Relaxed structures: Im-3m K(110) on Pnna GeAsSe(001)

8 cells of K(110) on 3 of GeAsSe(001), with [001] along [010]; the film is strained by +1.8% and −4.0% in the plane and +1.5% along its normal. The learned potential PET-MAD placed the film on the substrate, for up to three pairs of terminations. DFT then relaxed up to 6 Å on each side of the interface, with the rest of the substrate held and the rest of the film rigid, and the same atoms of each slab alone.

The strained slab of Im-3m K(110) alone (K32), relaxed in r2SCAN+rVV10:
32
Lattice="0 10.1889 0 -15.2734 0 0 0 0 25.6" pbc="T T F"
K -12.316 0.941 7.11
K -8.49 3.479 7.145
K -0.854 3.507 7.121
K -12.292 6.044 7.133
K -4.675 6.046 7.119
K -8.482 8.592 7.125
K -0.842 8.576 7.136
K -4.648 0.947 7.172
K -1 0.955 10.933
K -12.439 3.475 10.948
K -4.818 3.502 10.938
K -0.987 6.013 10.95
K -8.645 6.052 10.947
K -12.473 8.6 10.941
K -8.617 0.922 10.954
K -4.796 8.564 10.957
K -12.402 0.937 14.688
K -4.765 0.937 14.688
K -8.584 3.485 14.688
K -0.947 3.485 14.688
K -12.402 6.032 14.688
K -4.765 6.032 14.688
K -8.584 8.579 14.688
K -0.947 8.579 14.688
K -8.582 0.936 18.49
K -0.946 0.936 18.49
K -12.401 3.483 18.49
K -4.764 3.483 18.49
K -8.582 6.031 18.49
K -0.946 6.031 18.49
K -12.401 8.578 18.49
K -4.764 8.578 18.49
